Relaxed crystal structures

MgSn2O5 (Cmcm), relaxed in r2SCAN:
{"group": "Cmcm", "cell": {"a": 3.941, "b": 10.319, "c": 10.214}, "sites": [["Mg", "4c", 0, 0.1877, 0.25], ["Sn", "8f", 0, 0.1356, 0.5666], ["O", "4c", 0, 0.7745, 0.25], ["O", "8f", 0, 0.0516, 0.1151], ["O", "8f", 0, 0.3059, 0.0642]]}

CdGe2O5 (P-1), relaxed in r2SCAN:
{"group": "P-1", "cell": {"a": 5.347, "b": 5.537, "c": 6.925, "alpha": 105.39, "beta": 102.05, "gamma": 106.88}, "sites": [["Cd", "2i", 0.3384, 0.6894, 0.2326], ["Ge", "1a", 0, 0, 0], ["Ge", "1b", 0, 0, 0.5], ["Ge", "2i", 0.3136, 0.6802, 0.749], ["O", "2i", 0.0645, 0.6765, 0.8799], ["O", "2i", 0.0848, 0.9441, 0.2513], ["O", "2i", 0.2767, 0.3546, 0.6006], ["O", "2i", 0.2907, 0.8734, 0.5878], ["O", "2i", 0.3767, 0.2199, 0.0503]]}

Pb2TeO5 (C2/c), relaxed in r2SCAN:
{"group": "C2/c", "cell": {"a": 13.125, "b": 5.761, "c": 7.564, "beta": 123.87}, "sites": [["Pb", "8f", 0.1587, 0.4907, 0.0026], ["Te", "4a", 0, 0, 0], ["O", "4e", 0, 0.1247, 0.25], ["O", "8f", 0.0553, 0.2978, 0.6282], ["O", "8f", 0.165, 0.1102, 0.1304]]}
